Crystal record: NaLi5H4At2 (C222)

This crystal was built from Na3H2At (Immm; itself a constructed crystal) by replacing 83.3% of the Na by Li in an ordered pattern.

Our DFT code relaxed the cell in r2SCAN, with our DFT code's soft PAW datasets, plane waves to 620 eV, Gaussian smearing of 0.02 eV. A copy was also relaxed with PBEsol (our DFT code) and the machine-learned potential PET-MAD-S 1.6.

Computing times, on virtual CPUs of a shared AMD EPYC server
Method | k-points | One run
r2SCAN (our DFT code) | 5×4×5 | 62 s on 1 CPU
PBEsol (our DFT code) | 5×4×5 | 53 s on 1 CPU
HSE06 (VASP) | 3×3×3 | not given
HISS (our DFT code) | 3×3×3 | 66 s on 2 CPUs
PET-MAD-S 1.6 | n/a | under 1 s on 1 CPU
One run is the wall time to compute the 12-atom cell from scratch, at fixed geometry with those k-points, plus any analysis of its bands, orbitals and charges, which differs between methods.

Spin-orbit coupling splits the 6p bands of At by 2 eV or more, so the gaps, masses and densities of states of a method without it are rough.

{"space_group": "C222 (No. 21)", "abc_angstrom": [5.912, 11.059, 5.927], "angles": [90, 90, 90], "sites": [["H", "8l", 0.2375, 0.0617, 0.7299], ["Li", "4k", 0.25, 0.25, 0.7336], ["Li", "2a", 0, 0, 0], ["Li", "2c", 0, 0.5, 0.5], ["Na", "2b", 0, 0.5, 0], ["Li", "2d", 0, 0, 0.5], ["At", "4k", 0.25, 0.25, 0.2398]]}

Property | r2SCAN | PBEsol | PET-MAD-S 1.6
Band gap (eV) | 3.65 | 2.78 | n/a
Formation energy (eV/atom) | −0.665 | −0.586 | −0.620
Volume per atom (Å³) | 16.15 | 15.47 | 16.10
Mean static permittivity | n/a | 21.8 | n/a

In r2SCAN the gap is indirect; the valence edge is mainly At p and H s. In VASP, PBEsol gives a mean static permittivity of 23.9 (while in our DFT code it gives 21.8).

At 0 K, r2SCAN finds it unstable, with imaginary vibration at the zone centre (down to 31i cm⁻¹), though PBEsol finds no imaginary vibration at the zone centre. Its r2SCAN energy of mixing from Na3H2At and Li3H2At in the I4/mmm structure is +5 meV/atom.